Relaxed structures: P4/nmm SrTiN2(001) on Pm-3m BaSnO3(100)

5 cells of SrTiN2(001) on 4 of BaSnO3(100), with [2-10] along [010]; the film is strained by −4.9% and −4.9% in the plane and +4.9% along its normal. The learned potential PET-MAD placed the film on the substrate, for up to three pairs of terminations. DFT then relaxed up to 6 Å on each side of the interface, with the rest of the substrate held and the rest of the film rigid, and the same atoms of each slab alone.

The interface (20 Ba, 60 N, 60 O, 20 Sn, 30 Sr and 30 Ti atoms), relaxed in r2SCAN+rVV10:
220
Lattice="8.2465 0 0 0 8.2465 0 0 0 57.6" pbc="T T F"
O 2.059 2.06 7.295
O 6.182 2.06 7.295
O 2.059 6.183 7.295
O 6.182 6.183 7.295
Ba 0.001 4.122 7.419
Ba 4.125 4.122 7.419
Ba 0.001 8.245 7.419
Ba 4.125 8.245 7.419
Sn 2.061 2.059 9.334
Sn 6.184 2.059 9.334
Sn 2.061 6.183 9.334
Sn 6.184 6.183 9.334
O 0 2.06 9.355
O 4.123 2.06 9.355
O 2.062 4.122 9.356
O 6.185 4.122 9.356
O 0 6.183 9.355
O 4.123 6.183 9.355
O 2.062 8.245 9.356
O 6.185 8.245 9.356
O 2.061 2.062 11.405
O 6.184 2.062 11.405
Ba 4.121 4.12 11.434
Ba 8.244 4.12 11.434
O 2.061 6.185 11.405
O 6.184 6.185 11.405
Ba 4.121 8.244 11.434
Ba 8.244 8.244 11.434
O 2.062 0 13.468
O 6.185 0 13.468
O 0 2.062 13.468
Sn 2.062 2.062 13.468
O 4.123 2.062 13.468
Sn 6.185 2.062 13.468
O 2.062 4.123 13.468
O 6.185 4.123 13.468
O 0 6.185 13.468
Sn 2.062 6.185 13.468
O 4.123 6.185 13.468
Sn 6.185 6.185 13.468
Ba 0 0 15.53
Ba 4.123 0 15.53
O 2.062 2.062 15.53
O 6.185 2.062 15.53
Ba 0 4.123 15.53
Ba 4.123 4.123 15.53
O 2.062 6.185 15.53
O 6.185 6.185 15.53
O 2.062 0 17.591
O 6.185 0 17.591
O 0 2.062 17.591
Sn 2.062 2.062 17.591
O 4.123 2.062 17.591
Sn 6.185 2.062 17.591
O 2.062 4.123 17.591
O 6.185 4.123 17.591
O 0 6.185 17.591
Sn 2.062 6.185 17.591
O 4.123 6.185 17.591
Sn 6.185 6.185 17.591
Ba 0 0 19.653
Ba 4.123 0 19.653
O 2.062 2.062 19.653
O 6.185 2.062 19.653
Ba 0 4.123 19.653
Ba 4.123 4.123 19.653
O 2.062 6.185 19.653
O 6.185 6.185 19.653
O 2.063 0.015 21.719
Sn 2.053 2.084 21.71
O 4.103 2.056 21.692
Sn 6.159 2.054 21.71
O 8.228 2.063 21.719
O 2.057 4.141 21.699
O 6.187 4.105 21.691
O 0.016 6.179 21.724
Sn 2.084 6.191 21.714
O 4.14 6.187 21.698
Sn 6.19 6.159 21.714
O 6.181 8.226 21.725
Ba -0.001 8.24 23.693
O 6.046 2.032 23.766
O 2.023 2.187 23.767
Ba 8.241 4.124 23.753
O 6.216 6.038 23.779
O 2.195 6.226 23.78
Ba 4.121 8.241 23.753
Ba 4.119 4.125 23.867
O 1.964 0.159 25.703
O 8.084 1.958 25.678
O 0.154 6.277 25.694
O 6.283 8.089 25.671
Sn 6.042 1.855 25.807
Sn 1.85 2.197 25.808
Sn 6.386 6.043 25.833
Sn 2.195 6.391 25.833
O 3.997 2.002 25.867
O 6.232 3.992 25.889
O 1.996 4.239 25.866
O 4.243 6.238 25.888
Sr 8.223 8.241 27.493
N 5.98 1.131 28.245
Sr 3.525 1.539 28.231
N 1.136 2.218 28.243
Sr 1.54 4.662 28.233
N 7.059 5.982 28.224
N 2.216 7.054 28.223
Sr 6.584 3.531 28.273
Sr 4.656 6.584 28.274
N 4.069 4.078 28.594
Ti 5.86 0.863 30.088
Ti 0.864 2.324 30.088
Ti 7.316 5.869 30.079
Ti 2.316 7.315 30.079
Ti 4.075 4.082 30.343
N 8.209 4.094 30.469
N 4.088 8.208 30.469
N 1.648 0.708 30.941
N 0.708 6.533 30.938
N 7.468 1.652 30.954
N 4.984 2.41 31
N 2.403 3.189 31.018
N 5.761 4.988 30.974
N 3.185 5.768 30.993
N 6.529 7.467 30.951
Ti 3.291 1.55 31.599
Ti 6.621 3.297 31.597
Ti 1.548 4.887 31.598
Ti 4.881 6.623 31.596
Ti 8.211 8.215 31.633
N 3.26 1.615 33.453
N 6.559 3.264 33.453
N 1.611 4.913 33.453
N 4.91 6.563 33.453
N 8.208 8.212 33.453
Sr 5.735 0.791 33.649
Sr 0.787 2.44 33.649
Sr 4.086 4.09 33.649
Sr 7.385 5.739 33.649
Sr 2.437 7.388 33.649
Sr 3.262 1.616 36.15
Sr 6.561 3.265 36.15
Sr 1.613 4.914 36.15
Sr 4.911 6.564 36.15
Sr 8.21 8.213 36.15
N 5.735 0.79 36.349
N 0.787 2.439 36.349
N 4.086 4.088 36.349
N 7.384 5.738 36.349
N 2.436 7.387 36.349
Ti 5.735 0.789 38.204
Ti 0.787 2.439 38.204
Ti 4.086 4.088 38.204
Ti 7.385 5.737 38.204
Ti 2.437 7.387 38.204
N 1.612 0.788 38.935
N 7.384 1.613 38.932
N 4.91 2.437 38.935
N 2.436 3.262 38.932
N 8.209 4.086 38.935
N 5.735 4.912 38.932
N 3.261 5.736 38.935
N 0.787 6.561 38.932
N 6.559 7.385 38.935
N 4.086 8.21 38.932
Ti 3.261 1.615 39.664
Ti 6.56 3.264 39.664
Ti 1.612 4.913 39.664
Ti 4.91 6.563 39.664
Ti 8.209 8.212 39.664
N 3.26 1.615 41.52
N 6.559 3.264 41.52
N 1.611 4.913 41.52
N 4.91 6.563 41.52
N 8.208 8.212 41.52
Sr 5.735 0.791 41.716
Sr 0.787 2.44 41.716
Sr 4.086 4.09 41.716
Sr 7.385 5.739 41.716
Sr 2.437 7.388 41.716
Sr 3.262 1.616 44.217
Sr 6.561 3.265 44.217
Sr 1.613 4.914 44.217
Sr 4.911 6.564 44.217
Sr 8.21 8.213 44.217
N 5.735 0.79 44.416
N 0.787 2.439 44.416
N 4.086 4.088 44.416
N 7.384 5.738 44.416
N 2.436 7.387 44.416
Ti 5.735 0.79 46.271
Ti 0.787 2.439 46.271
Ti 4.086 4.088 46.271
Ti 7.385 5.738 46.271
Ti 2.437 7.387 46.271
N 1.611 0.788 46.986
N 7.384 1.613 46.982
N 4.91 2.437 46.986
N 2.436 3.263 46.982
N 8.208 4.087 46.986
N 5.735 4.912 46.982
N 3.26 5.736 46.986
N 0.787 6.561 46.982
N 6.559 7.385 46.986
N 4.085 8.21 46.982
Ti 3.26 1.614 47.72
Ti 6.559 3.263 47.72
Ti 1.611 4.912 47.72
Ti 4.91 6.562 47.72
Ti 8.208 8.211 47.72
N 3.26 1.609 49.564
N 6.559 3.258 49.564
N 1.611 4.907 49.564
N 4.909 6.557 49.564
N 8.208 8.206 49.564
Sr 5.739 0.789 49.888
Sr 0.791 2.438 49.888
Sr 4.09 4.088 49.888
Sr 7.388 5.737 49.888
Sr 2.44 7.386 49.888

The strained slab of P4/nmm SrTiN2(001) alone (60 N, 30 Sr and 30 Ti atoms), relaxed in r2SCAN+rVV10:
120
Lattice="8.2465 0 0 0 8.2465 0 0 0 35.84" pbc="T T F"
Sr 3.24 1.599 7.059
Sr 6.538 3.248 7.059
Sr 1.59 4.897 7.059
Sr 4.889 6.547 7.059
Sr 8.188 8.196 7.059
N 5.714 0.774 7.297
N 0.766 2.424 7.297
N 4.064 4.073 7.297
N 7.363 5.722 7.297
N 2.415 7.371 7.297
Ti 5.714 0.774 9.138
Ti 0.766 2.424 9.138
Ti 4.064 4.073 9.138
Ti 7.363 5.722 9.138
Ti 2.415 7.372 9.138
N 1.59 0.774 9.866
N 7.363 1.599 9.866
N 4.889 2.424 9.866
N 2.415 3.248 9.866
N 8.188 4.073 9.866
N 5.714 4.898 9.866
N 3.24 5.722 9.866
N 0.766 6.547 9.866
N 6.538 7.372 9.866
N 4.064 8.196 9.866
Ti 3.24 1.599 10.59
Ti 6.538 3.248 10.59
Ti 1.59 4.898 10.59
Ti 4.889 6.547 10.59
Ti 8.188 8.197 10.59
N 3.239 1.599 12.439
N 6.538 3.248 12.439
N 1.59 4.898 12.439
N 4.889 6.547 12.439
N 8.187 8.196 12.439
Sr 5.714 0.775 12.636
Sr 0.766 2.425 12.636
Sr 4.065 4.074 12.636
Sr 7.364 5.723 12.636
Sr 2.416 7.373 12.636
Sr 3.241 1.6 15.136
Sr 6.54 3.249 15.136
Sr 1.592 4.899 15.136
Sr 4.89 6.548 15.136
Sr 8.189 8.197 15.136
N 5.714 0.774 15.335
N 0.766 2.423 15.335
N 4.065 4.072 15.335
N 7.363 5.722 15.335
N 2.415 7.371 15.335
Ti 5.714 0.774 17.19
Ti 0.766 2.423 17.19
Ti 4.065 4.072 17.19
Ti 7.363 5.722 17.19
Ti 2.415 7.371 17.19
N 1.591 0.772 17.921
N 7.363 1.597 17.919
N 4.889 2.421 17.921
N 2.415 3.247 17.919
N 8.188 4.071 17.921
N 5.714 4.896 17.919
N 3.24 5.72 17.921
N 0.766 6.545 17.919
N 6.538 7.369 17.921
N 4.064 8.194 17.919
Ti 3.24 1.599 18.651
Ti 6.538 3.248 18.651
Ti 1.591 4.898 18.651
Ti 4.889 6.547 18.651
Ti 8.188 8.196 18.651
N 3.239 1.599 20.506
N 6.538 3.248 20.506
N 1.59 4.898 20.506
N 4.889 6.547 20.506
N 8.187 8.196 20.506
Sr 5.714 0.775 20.703
Sr 0.766 2.425 20.703
Sr 4.065 4.074 20.703
Sr 7.364 5.723 20.703
Sr 2.416 7.373 20.703
Sr 3.241 1.6 23.203
Sr 6.54 3.249 23.203
Sr 1.592 4.899 23.203
Sr 4.89 6.548 23.203
Sr 8.189 8.197 23.203
N 5.714 0.774 23.402
N 0.766 2.423 23.402
N 4.065 4.072 23.402
N 7.363 5.722 23.402
N 2.415 7.371 23.402
Ti 5.714 0.774 25.257
Ti 0.766 2.424 25.257
Ti 4.065 4.073 25.257
Ti 7.364 5.722 25.257
Ti 2.416 7.371 25.257
N 1.59 0.772 25.973
N 7.363 1.597 25.968
N 4.888 2.422 25.973
N 2.415 3.247 25.968
N 8.187 4.071 25.973
N 5.713 4.896 25.968
N 3.239 5.72 25.973
N 0.765 6.545 25.968
N 6.538 7.37 25.973
N 4.064 8.195 25.968
Ti 3.239 1.598 26.706
Ti 6.538 3.247 26.706
Ti 1.59 4.897 26.706
Ti 4.888 6.546 26.706
Ti 8.187 8.195 26.706
N 3.239 1.593 28.55
N 6.537 3.243 28.55
N 1.589 4.892 28.55
N 4.888 6.541 28.55
N 8.187 8.191 28.55
Sr 5.718 0.773 28.874
Sr 0.77 2.423 28.874
Sr 4.068 4.072 28.874
Sr 7.367 5.721 28.874
Sr 2.419 7.371 28.874

The interface (20 Ba, 60 N, 60 O, 20 Sn, 30 Sr and 30 Ti atoms), relaxed in r2SCAN+rVV10:
220
Lattice="8.2465 0 0 0 8.2465 0 0 0 57.6" pbc="T T F"
O 4.122 2.059 7.249
O 8.245 2.059 7.249
O 2.064 4.122 7.249
O 6.187 4.122 7.249
O 4.122 6.182 7.249
O 8.245 6.182 7.249
O 2.064 8.245 7.249
O 6.187 8.245 7.249
Sn 2.06 2.06 7.267
Sn 6.183 2.06 7.267
Sn 2.06 6.184 7.267
Sn 6.183 6.184 7.267
Ba 4.122 4.12 9.24
Ba 8.245 4.12 9.24
Ba 4.122 8.243 9.24
Ba 8.245 8.243 9.24
O 2.062 2.061 9.293
O 6.185 2.061 9.293
O 2.062 6.184 9.293
O 6.185 6.184 9.293
O 0.001 2.061 11.349
O 4.124 2.061 11.349
O 0.001 6.184 11.349
O 4.124 6.184 11.349
Sn 2.062 2.06 11.355
Sn 6.186 2.06 11.355
O 2.064 4.122 11.35
O 6.187 4.122 11.35
Sn 2.062 6.183 11.355
Sn 6.186 6.183 11.355
O 2.064 8.245 11.35
O 6.187 8.245 11.35
Ba 0 0 13.41
Ba 4.123 0 13.41
O 2.062 2.062 13.41
O 6.185 2.062 13.41
Ba 0 4.123 13.41
Ba 4.123 4.123 13.41
O 2.062 6.185 13.41
O 6.185 6.185 13.41
O 2.062 0 15.472
O 6.185 0 15.472
O 0 2.062 15.472
Sn 2.062 2.062 15.472
O 4.123 2.062 15.472
Sn 6.185 2.062 15.472
O 2.062 4.123 15.472
O 6.185 4.123 15.472
O 0 6.185 15.472
Sn 2.062 6.185 15.472
O 4.123 6.185 15.472
Sn 6.185 6.185 15.472
Ba 0 0 17.533
Ba 4.123 0 17.533
O 2.062 2.062 17.533
O 6.185 2.062 17.533
Ba 0 4.123 17.533
Ba 4.123 4.123 17.533
O 2.062 6.185 17.533
O 6.185 6.185 17.533
O 2.062 0 19.595
O 6.185 0 19.595
O 0 2.062 19.595
Sn 2.062 2.062 19.595
O 4.123 2.062 19.595
Sn 6.185 2.062 19.595
O 2.062 4.123 19.595
O 6.185 4.123 19.595
O 0 6.185 19.595
Sn 2.062 6.185 19.595
O 4.123 6.185 19.595
Sn 6.185 6.185 19.595
Ba 0 0.001 21.622
Ba 4.122 0.001 21.621
Ba 0 4.123 21.621
Ba 4.122 4.124 21.629
O 2.068 2.094 21.661
O 6.152 2.069 21.66
O 2.093 6.179 21.66
O 6.177 6.153 21.66
O 2.086 0.025 23.656
Sn 6.169 2.038 23.733
Sn 2.035 2.078 23.733
O 8.221 2.087 23.655
O 0.022 6.161 23.656
Sn 2.076 6.212 23.732
Sn 6.209 6.171 23.732
O 6.159 8.224 23.656
O 4.099 2.084 23.762
O 2.082 4.147 23.762
O 6.162 4.102 23.763
O 4.145 6.164 23.763
Ba 8.242 0.005 25.611
Ba 0.005 4.132 25.614
Ba 4.127 4.12 25.635
Ba 4.122 8.242 25.614
O 6.156 1.909 25.782
O 1.903 2.089 25.782
O 6.335 6.163 25.781
O 2.082 6.341 25.781
Sr 5.851 1.084 28.341
Sr 1.047 2.384 28.344
Sr 7.15 5.882 28.335
Sr 2.352 7.187 28.337
N 8.224 0.011 28.622
N 3.391 1.596 28.765
N 6.632 3.427 28.762
N 1.55 4.846 28.76
N 4.809 6.678 28.758
Sr 4.093 4.137 28.997
Ti 8.221 0.011 30.5
Ti 3.307 1.582 30.597
Ti 6.649 3.346 30.596
Ti 1.54 4.928 30.594
Ti 4.888 6.691 30.593
N 1.624 0.796 31.267
N 7.436 1.663 31.262
N 4.957 2.51 31.267
N 2.468 3.276 31.26
N 5.722 4.999 31.263
N 3.235 5.765 31.255
N 0.756 6.609 31.27
N 6.57 7.476 31.265
N 4.098 0.012 31.509
N 8.218 4.136 31.508
Ti 5.776 0.863 32.038
Ti 0.822 2.458 32.038
Ti 4.095 4.138 32.042
Ti 7.369 5.816 32.038
Ti 2.418 7.41 32.038
N 5.745 0.838 33.888
N 0.797 2.487 33.888
N 4.096 4.136 33.888
N 7.394 5.786 33.888
N 2.446 7.435 33.888
Sr 8.22 0.014 34.085
Sr 3.272 1.663 34.085
Sr 6.571 3.313 34.085
Sr 1.623 4.962 34.085
Sr 4.921 6.611 34.085
Sr 5.747 0.839 36.585
Sr 0.799 2.488 36.585
Sr 4.097 4.137 36.585
Sr 7.396 5.787 36.585
Sr 2.448 7.436 36.585
N 8.22 0.013 36.784
N 3.272 1.662 36.784
N 6.57 3.311 36.784
N 1.622 4.961 36.784
N 4.921 6.61 36.784
Ti 8.22 0.013 38.639
Ti 3.272 1.662 38.639
Ti 6.57 3.311 38.639
Ti 1.623 4.96 38.639
Ti 4.921 6.61 38.639
N 4.096 0.011 39.37
N 1.622 0.836 39.368
N 7.395 1.66 39.37
N 4.921 2.485 39.368
N 2.447 3.309 39.37
N 8.22 4.135 39.368
N 5.745 4.959 39.37
N 3.272 5.784 39.368
N 0.797 6.608 39.37
N 6.57 7.433 39.368
Ti 5.745 0.838 40.1
Ti 0.798 2.487 40.1
Ti 4.096 4.136 40.1
Ti 7.395 5.786 40.1
Ti 2.447 7.435 40.1
N 5.745 0.838 41.955
N 0.797 2.487 41.955
N 4.096 4.136 41.955
N 7.394 5.786 41.955
N 2.446 7.435 41.955
Sr 8.22 0.014 42.152
Sr 3.272 1.663 42.152
Sr 6.571 3.313 42.152
Sr 1.623 4.962 42.152
Sr 4.921 6.611 42.152
Sr 5.747 0.839 44.652
Sr 0.799 2.488 44.652
Sr 4.097 4.137 44.652
Sr 7.396 5.787 44.652
Sr 2.448 7.436 44.652
N 8.22 0.013 44.851
N 3.272 1.662 44.851
N 6.57 3.311 44.851
N 1.622 4.961 44.851
N 4.921 6.61 44.851
Ti 8.22 0.013 46.706
Ti 3.272 1.662 46.706
Ti 6.571 3.312 46.706
Ti 1.623 4.961 46.706
Ti 4.921 6.61 46.706
N 4.096 0.011 47.422
N 1.622 0.836 47.417
N 7.394 1.66 47.422
N 4.92 2.486 47.417
N 2.446 3.31 47.422
N 8.219 4.135 47.417
N 5.745 4.959 47.422
N 3.271 5.784 47.417
N 0.797 6.608 47.422
N 6.57 7.434 47.417
Ti 5.745 0.837 48.155
Ti 0.797 2.486 48.155
Ti 4.096 4.135 48.155
Ti 7.394 5.785 48.155
Ti 2.446 7.434 48.155
N 5.744 0.832 49.999
N 0.797 2.481 49.999
N 4.095 4.131 49.999
N 7.394 5.78 49.999
N 2.446 7.429 49.999
Sr 8.223 0.012 50.323
Sr 3.276 1.661 50.323
Sr 6.574 3.311 50.323
Sr 1.626 4.96 50.323
Sr 4.925 6.609 50.323
